Relaxed structures: I4/mmm Sr4As2O(001) on F-43m GaAs(100)

5 cells of Sr4As2O(001) on 8 of GaAs(100), with [120] along [001]; the film is strained by +4.4% and +4.4% in the plane and −1.9% along its normal. The learned potential PET-MAD placed the film on the substrate, for up to three pairs of terminations. DFT then relaxed up to 6 Å on each side of the interface, with the rest of the substrate held and the rest of the film rigid, and the same atoms of each slab alone.

The interface (94 As, 64 Ga, 15 O and 60 Sr atoms), relaxed in r2SCAN+rVV10:
233
Lattice="7.9899 7.9899 0 -7.9899 7.9899 0 0 0 57.6" pbc="T T F"
Ga 0.001 -0.001 6.718
Ga -3.994 3.994 6.718
Ga 3.996 3.994 6.718
Ga 0.001 7.989 6.718
As -0.006 2.286 6.812
As -0.003 5.703 6.812
As -4.001 6.281 6.812
As 3.989 6.281 6.812
As -3.998 9.698 6.812
As 3.992 9.698 6.812
As -0.006 10.276 6.812
As -0.003 13.692 6.812
Ga 1.994 1.995 8.32
Ga -2.001 5.99 8.32
Ga 1.993 5.991 8.319
Ga 5.989 5.99 8.32
Ga -2.002 9.986 8.319
Ga 1.994 9.985 8.32
Ga 5.987 9.986 8.319
Ga 1.993 13.981 8.319
As -2 3.992 9.767
As 1.999 3.991 9.766
As -5.995 7.987 9.767
As -1.996 7.986 9.766
As 1.995 7.987 9.767
As 5.994 7.986 9.766
As -2 11.982 9.767
As 1.999 11.981 9.766
Ga 0 0 11.175
Ga -3.995 3.995 11.175
Ga 0 3.995 11.175
Ga 3.995 3.995 11.175
Ga -3.995 7.99 11.175
Ga 0 7.99 11.175
Ga 3.995 7.99 11.175
Ga 0 11.985 11.175
As 0 1.998 12.587
As -3.995 5.992 12.587
As 0 5.992 12.587
As 3.995 5.992 12.587
As -3.995 9.987 12.587
As 0 9.987 12.587
As 3.995 9.987 12.587
As 0 13.982 12.587
Ga -1.998 1.998 14
Ga 1.997 1.997 14
Ga -5.992 5.992 14
Ga -1.998 5.992 14
Ga 1.998 5.992 14
Ga 5.992 5.992 14
Ga -1.997 9.987 14
Ga 1.998 9.987 14
As -1.998 3.995 15.412
As 1.998 3.995 15.412
As -5.992 7.99 15.412
As -1.998 7.99 15.412
As 1.997 7.99 15.412
As 5.992 7.99 15.412
As -1.998 11.985 15.412
As 1.997 11.985 15.412
Ga 0 0 16.825
Ga -3.995 3.995 16.825
Ga 0 3.995 16.825
Ga 3.995 3.995 16.825
Ga -3.995 7.99 16.825
Ga 0 7.99 16.825
Ga 3.995 7.99 16.825
Ga 0 11.985 16.825
As 0 1.998 18.237
As -3.995 5.992 18.237
As 0 5.992 18.237
As 3.995 5.992 18.237
As -3.995 9.987 18.237
As 0 9.987 18.237
As 3.995 9.987 18.237
As 0 13.982 18.237
Ga -1.998 1.998 19.649
Ga 1.997 1.997 19.649
Ga -5.992 5.992 19.649
Ga -1.998 5.992 19.649
Ga 1.998 5.992 19.649
Ga 5.992 5.992 19.649
Ga -1.997 9.987 19.649
Ga 1.998 9.987 19.649
As -1.998 3.995 21.062
As 1.998 3.995 21.062
As -5.992 7.99 21.062
As -1.998 7.99 21.062
As 1.997 7.99 21.062
As 5.992 7.99 21.062
As -1.998 11.985 21.062
As 1.997 11.985 21.062
Ga 0 0 22.489
Ga -0.001 3.932 22.472
Ga -3.995 3.997 22.479
Ga 3.995 3.995 22.467
Ga -3.993 7.956 22.476
Ga 0 7.992 22.462
Ga 3.992 8.027 22.476
Ga 0 12.05 22.471
As -0.027 5.952 23.812
As 3.946 6.017 23.848
As 0.025 10.032 23.813
As -4.012 5.964 23.922
As -3.95 9.964 23.85
As 4.009 10.02 23.922
As 0.007 1.96 23.951
As -0.012 14.021 23.95
Ga 1.923 6.07 25.24
Ga -1.926 9.914 25.242
Ga 2.085 2.096 25.29
Ga -1.971 5.883 25.271
Ga 1.968 10.111 25.273
Ga -2.09 13.883 25.289
Ga -5.979 6.182 25.381
Ga 5.973 9.797 25.383
As -1.64 7.865 26.65
As 1.634 8.122 26.641
As 2.293 4.14 26.702
As -2.303 11.842 26.702
As -1.964 3.842 26.821
As 1.958 12.15 26.832
As 5.989 7.765 26.897
As -6.003 8.21 26.892
Ga 0.31 3.421 27.741
Ga 3.652 7.56 27.73
Ga -3.671 8.408 27.725
Ga -0.322 12.565 27.742
Sr -1.487 5.886 29.096
Sr 5.711 9.757 29.14
Sr 1.457 10.089 29.085
Sr -5.747 6.255 29.178
Sr 3.985 3.994 29.331
As 0.576 2.703 30.046
As 2.859 7.248 30.039
As -2.904 8.71 30.043
As -0.614 13.264 30.05
As 3.973 11.981 30.336
O 3.974 3.987 32.154
Sr 1.582 4.885 32.152
Sr 4.894 6.383 32.216
Sr 7.964 7.982 32.151
Sr -4.94 9.583 32.213
Sr -1.626 11.08 32.154
Sr -3.308 6.393 32.314
Sr -0.023 7.983 32.275
Sr 3.265 9.57 32.31
Sr -1.619 3.273 32.362
O -0.83 5.675 32.415
O -5.694 7.163 32.45
O 0.786 10.288 32.42
Sr 1.575 12.688 32.363
O 5.647 8.8 32.464
As 0.777 2.389 34.351
As 2.376 7.183 34.351
As -2.418 8.781 34.351
As 3.974 11.977 34.351
As -0.82 13.575 34.351
Sr 3.97 3.987 34.961
Sr -0.824 5.585 34.961
Sr -5.618 7.183 34.961
Sr 5.568 8.78 34.961
Sr 0.774 10.379 34.961
Sr 0.774 2.39 37.44
Sr 2.372 7.184 37.44
Sr -2.422 8.782 37.44
Sr 3.97 11.978 37.44
Sr -0.824 13.576 37.44
As 3.97 3.984 38.051
As -0.824 5.582 38.051
As -5.618 7.18 38.051
As 5.568 8.777 38.051
As 0.774 10.376 38.051
O 0.773 2.389 40.197
Sr -1.622 3.186 40.2
Sr 1.573 4.785 40.198
Sr -3.221 6.383 40.198
Sr 4.769 6.382 40.2
O 2.371 7.183 40.197
Sr -0.024 7.98 40.2
Sr 7.965 7.981 40.198
O -2.423 8.781 40.197
Sr -4.818 9.578 40.2
Sr 3.171 9.579 40.198
Sr -1.623 11.177 40.198
O 3.969 11.977 40.197
Sr 1.573 12.774 40.2
O -0.825 13.575 40.197
As 3.974 3.987 42.348
As -0.82 5.585 42.348
As -5.614 7.183 42.348
As 5.572 8.781 42.348
As 0.777 10.379 42.348
Sr 0.774 2.389 42.959
Sr 2.372 7.183 42.959
Sr -2.422 8.78 42.959
Sr 3.97 11.976 42.959
Sr -0.824 13.575 42.959
Sr 3.97 3.988 45.437
Sr -0.824 5.586 45.437
Sr -5.618 7.184 45.437
Sr 5.568 8.782 45.437
Sr 0.774 10.38 45.437
As 0.774 2.386 46.048
As 2.372 7.18 46.048
As -2.422 8.777 46.048
As 3.97 11.973 46.048
As -0.824 13.571 46.048
Sr -1.623 3.187 48.228
Sr 1.572 4.784 48.23
Sr -3.222 6.382 48.23
Sr 4.769 6.383 48.228
Sr -0.025 7.981 48.228
Sr 7.964 7.98 48.23
Sr -4.819 9.579 48.228
Sr 3.17 9.578 48.23
Sr -1.624 11.176 48.23
Sr 1.573 12.775 48.228
O 3.97 3.985 48.319
O -0.823 5.583 48.319
O -5.617 7.181 48.319
O 5.569 8.779 48.319
O 0.775 10.377 48.319
As 0.776 2.38 50.367
As 2.374 7.174 50.367
As -2.42 8.772 50.367
As 3.971 11.968 50.367
As -0.822 13.566 50.367
Sr 3.972 3.997 50.873
Sr -0.822 5.595 50.873
Sr -5.616 7.193 50.873
Sr 5.57 8.791 50.873
Sr 0.776 10.389 50.873

The strained slab of I4/mmm Sr4As2O(001) alone (30 As, 15 O and 60 Sr atoms), relaxed in r2SCAN+rVV10:
105
Lattice="7.9899 7.9899 0 -7.9899 7.9899 0 0 0 34.56" pbc="T T F"
Sr 3.968 4.013 6.642
Sr -0.797 5.56 6.637
Sr -5.584 7.176 6.632
Sr 5.535 8.807 6.633
Sr 0.731 10.425 6.636
As 0.765 2.399 7.127
As 2.38 7.161 7.128
As -2.427 8.777 7.128
As 3.967 11.971 7.127
As -0.825 13.545 7.127
O 3.967 3.986 9.18
O -0.823 5.581 9.173
O -5.617 7.181 9.157
Sr -0.025 7.98 9.248
Sr 7.962 7.98 9.235
O 5.562 8.78 9.16
O 0.767 10.379 9.17
Sr -1.627 3.185 9.267
Sr 1.573 4.784 9.274
Sr -3.216 6.384 9.259
Sr 4.771 6.384 9.264
Sr -4.825 9.58 9.255
Sr 3.159 9.577 9.254
Sr -1.632 11.171 9.274
Sr 1.572 12.777 9.265
As 0.773 2.387 11.441
As 2.371 7.181 11.441
As -2.423 8.779 11.441
As 3.969 11.975 11.441
As -0.825 13.573 11.441
Sr 3.965 3.985 12.052
Sr -0.829 5.583 12.052
Sr -5.622 7.181 12.052
Sr 5.563 8.779 12.052
Sr 0.77 10.377 12.052
Sr 0.769 2.388 14.53
Sr 2.367 7.182 14.53
Sr -2.427 8.78 14.53
Sr 3.965 11.976 14.53
Sr -0.829 13.574 14.53
As 3.965 3.982 15.141
As -0.829 5.58 15.141
As -5.622 7.178 15.141
As 5.563 8.776 15.141
As 0.769 10.374 15.141
O 0.768 2.387 17.287
Sr -1.627 3.185 17.29
Sr 1.569 4.783 17.288
Sr -3.225 6.381 17.288
Sr 4.765 6.38 17.29
O 2.366 7.181 17.287
Sr -0.029 7.979 17.29
Sr 7.96 7.979 17.288
O -2.427 8.779 17.287
Sr -4.823 9.577 17.29
Sr 3.167 9.577 17.288
Sr -1.628 11.175 17.288
O 3.964 11.975 17.287
Sr 1.569 12.773 17.29
O -0.829 13.573 17.287
As 3.969 3.985 19.439
As -0.825 5.583 19.439
As -5.619 7.181 19.439
As 5.567 8.779 19.439
As 0.773 10.377 19.439
Sr 0.77 2.387 20.049
Sr 2.368 7.181 20.049
Sr -2.427 8.779 20.049
Sr 3.965 11.975 20.049
Sr -0.828 13.573 20.049
Sr 3.965 3.986 22.528
Sr -0.829 5.584 22.528
Sr -5.623 7.182 22.528
Sr 5.563 8.78 22.528
Sr 0.769 10.378 22.528
As 0.769 2.384 23.138
As 2.367 7.178 23.138
As -2.427 8.776 23.138
As 3.965 11.972 23.138
As -0.829 13.57 23.138
Sr -1.628 3.185 25.319
Sr 1.567 4.782 25.321
Sr -3.227 6.38 25.321
Sr 4.764 6.381 25.319
Sr -0.03 7.979 25.319
Sr 7.959 7.978 25.321
Sr -4.824 9.577 25.319
Sr 3.165 9.576 25.321
Sr -1.629 11.174 25.321
Sr 1.568 12.773 25.319
O 3.966 3.983 25.409
O -0.828 5.581 25.409
O -5.622 7.179 25.409
O 5.564 8.777 25.409
O 0.77 10.375 25.409
As 0.771 2.378 27.458
As 2.369 7.172 27.458
As -2.425 8.77 27.458
As 3.967 11.966 27.458
As -0.827 13.564 27.458
Sr 3.967 3.995 27.963
Sr -0.827 5.594 27.963
Sr -5.621 7.192 27.963
Sr 5.565 8.789 27.963
Sr 0.771 10.387 27.963

The interface (94 As, 64 Ga, 15 O and 60 Sr atoms), relaxed in r2SCAN+rVV10:
233
Lattice="7.9899 7.9899 0 -7.9899 7.9899 0 0 0 60.48" pbc="T T F"
As 0.002 5.972 6.947
As -3.993 9.967 6.947
As 3.997 9.967 6.947
As 0.002 13.962 6.947
Ga -1.498 5.989 8.732
Ga 1.494 5.989 8.739
Ga -5.493 9.984 8.732
Ga -2.501 9.984 8.739
Ga 2.497 9.984 8.732
Ga 5.489 9.984 8.739
Ga -1.498 13.979 8.732
Ga 1.494 13.979 8.739
As -1.999 3.994 10.058
As 1.998 3.991 10.06
As -5.993 7.989 10.058
As -1.997 7.986 10.06
As 1.996 7.989 10.058
As 5.993 7.986 10.06
As -1.998 11.984 10.058
As 1.998 11.981 10.06
Ga 0 0.022 11.492
Ga -3.995 4.017 11.492
Ga -0.001 3.974 11.491
Ga 3.995 4.017 11.492
Ga -3.996 7.969 11.491
Ga 0 8.012 11.492
Ga 3.994 7.969 11.491
Ga -0.001 11.964 11.491
As 0 1.998 12.906
As -3.995 5.992 12.906
As 0 5.992 12.906
As 3.995 5.992 12.906
As -3.995 9.987 12.906
As 0 9.987 12.906
As 3.995 9.987 12.906
As 0 13.982 12.906
Ga -1.998 1.998 14.319
Ga 1.997 1.997 14.319
Ga -5.992 5.992 14.319
Ga -1.998 5.992 14.319
Ga 1.998 5.992 14.319
Ga 5.992 5.992 14.319
Ga -1.997 9.987 14.319
Ga 1.998 9.987 14.319
As -1.998 3.995 15.731
As 1.998 3.995 15.731
As -5.992 7.99 15.731
As -1.998 7.99 15.731
As 1.997 7.99 15.731
As 5.992 7.99 15.731
As -1.998 11.985 15.731
As 1.997 11.985 15.731
Ga 0 0 17.143
Ga -3.995 3.995 17.143
Ga 0 3.995 17.143
Ga 3.995 3.995 17.143
Ga -3.995 7.99 17.143
Ga 0 7.99 17.143
Ga 3.995 7.99 17.143
Ga 0 11.985 17.143
As 0 1.998 18.556
As -3.995 5.992 18.556
As 0 5.992 18.556
As 3.995 5.992 18.556
As -3.995 9.987 18.556
As 0 9.987 18.556
As 3.995 9.987 18.556
As 0 13.982 18.556
Ga -1.998 1.998 19.968
Ga 1.997 1.997 19.968
Ga -5.992 5.992 19.968
Ga -1.998 5.992 19.968
Ga 1.998 5.992 19.968
Ga 5.992 5.992 19.968
Ga -1.997 9.987 19.968
Ga 1.998 9.987 19.968
As -1.998 3.995 21.381
As 1.998 3.995 21.381
As -5.992 7.99 21.381
As -1.998 7.99 21.381
As 1.997 7.99 21.381
As 5.992 7.99 21.381
As -1.998 11.985 21.381
As 1.997 11.985 21.381
Ga 0 0 22.793
Ga -3.995 3.995 22.793
Ga 0 3.995 22.793
Ga 3.995 3.995 22.793
Ga -3.995 7.99 22.793
Ga 0 7.99 22.793
Ga 3.995 7.99 22.793
Ga 0 11.985 22.793
As 0.01 1.995 24.245
As -4.028 5.982 24.205
As -0.01 5.984 24.173
As 4.002 5.996 24.244
As -3.979 9.999 24.176
As 0.024 10.001 24.21
As 4.028 9.986 24.198
As -0.027 13.986 24.205
Ga -2.003 5.91 25.559
Ga 1.951 5.979 25.614
Ga -5.93 10.006 25.629
Ga 2.044 9.98 25.602
Ga -1.999 10.083 25.583
Ga 1.954 14.01 25.619
Ga 6.015 6.028 25.696
Ga 5.982 9.954 25.679
As -1.997 7.986 26.825
As 2.017 7.977 27.043
As 1.999 11.986 27.035
As -1.972 3.971 27.086
As 2.008 4.006 27.067
As -5.974 8.017 27.07
As -2.019 12.02 27.125
As 6.005 8 27.169
Ga 3.926 4.9 28.25
Ga -3.896 7.62 28.234
Ga -0.062 8.339 28.178
Ga 0.048 0.744 28.343
Ga 0.066 3.189 28.252
Ga -3.993 4.435 28.334
Ga 0.013 11.45 28.323
Ga 3.972 7.338 28.378
As -3.612 6.088 29.982
As -0.444 9.787 29.961
As -0.048 1.966 30.512
As 4.028 6.176 30.569
Sr -2.701 11.201 31.442
Sr -1.215 4.98 31.536
Sr 5.917 8.2 32.124
Sr -5.575 6.558 32.211
Sr 1.55 9.904 32.217
As 1.056 1.661 32.737
As 2.848 6.697 32.708
As -2.07 8.15 32.729
As -0.335 12.918 32.728
As 4.361 11.306 32.752
Sr 1.974 4.179 34.706
Sr 0.3 7.342 34.734
Sr -1.244 2.623 34.843
Sr 5.189 5.696 34.797
Sr -2.833 5.79 34.841
O -5.259 6.579 34.84
Sr -4.359 8.998 34.77
O 1.211 9.749 34.839
Sr -1.216 10.535 34.848
O 5.962 8.149 34.885
Sr 1.982 12.16 34.917
Sr 0.321 15.333 34.938
O -0.428 4.97 35.014
Sr 3.609 8.96 34.953
O -3.622 11.36 35.043
As 1.173 1.769 36.947
As 2.77 6.563 36.947
As -2.023 8.161 36.947
As 4.369 11.357 36.947
As -0.425 12.955 36.947
Sr -0.429 4.965 37.558
Sr -5.223 6.563 37.558
Sr 5.963 8.161 37.558
Sr 1.169 9.759 37.558
Sr -3.625 11.357 37.558
Sr 1.169 1.77 40.036
Sr 2.767 6.564 40.036
Sr -2.027 8.162 40.036
Sr 4.365 11.358 40.036
Sr -0.429 12.956 40.036
As -0.429 4.962 40.647
As -5.223 6.56 40.647
As 5.963 8.158 40.647
As 1.169 9.756 40.647
As -3.625 11.354 40.647
O 1.168 1.769 42.793
Sr -1.227 2.566 42.797
Sr 1.968 4.165 42.794
Sr -2.826 5.763 42.794
Sr 5.165 5.762 42.797
O 2.766 6.563 42.793
Sr 0.371 7.36 42.797
O -2.028 8.161 42.793
Sr -4.423 8.958 42.797
Sr 3.566 8.959 42.794
Sr -1.228 10.557 42.794
O 4.364 11.357 42.793
Sr 1.969 12.154 42.797
O -0.43 12.955 42.793
Sr 0.37 15.351 42.794
As -0.425 4.965 44.945
As -5.219 6.563 44.945
As 5.966 8.161 44.945
As 1.173 9.759 44.945
As -3.621 11.357 44.945
Sr 1.169 1.769 45.555
Sr 2.767 6.563 45.555
Sr -2.027 8.161 45.555
Sr 4.365 11.357 45.555
Sr -0.429 12.955 45.555
Sr -0.429 4.966 48.034
Sr -5.223 6.564 48.034
Sr 5.963 8.162 48.034
Sr 1.169 9.76 48.034
Sr -3.625 11.358 48.034
As 1.169 1.766 48.645
As 2.767 6.56 48.645
As -2.027 8.158 48.645
As 4.365 11.354 48.645
As -0.429 12.952 48.645
Sr -1.228 2.567 50.825
Sr 1.967 4.164 50.827
Sr -2.827 5.762 50.827
Sr 5.164 5.763 50.825
Sr 0.37 7.361 50.825
Sr -4.424 8.959 50.825
Sr 3.565 8.958 50.827
Sr -1.229 10.556 50.827
Sr 1.968 12.155 50.825
Sr 0.369 15.35 50.827
O -0.428 4.963 50.916
O -5.222 6.561 50.916
O 5.964 8.159 50.916
O 1.17 9.757 50.916
O -3.624 11.355 50.916
As 1.171 1.76 52.964
As 2.769 6.554 52.964
As -2.025 8.152 52.964
As 4.367 11.348 52.964
As -0.427 12.946 52.964
Sr -0.427 4.975 53.47
Sr -5.221 6.573 53.47
Sr 5.965 8.171 53.47
Sr 1.171 9.769 53.47
Sr -3.623 11.367 53.47
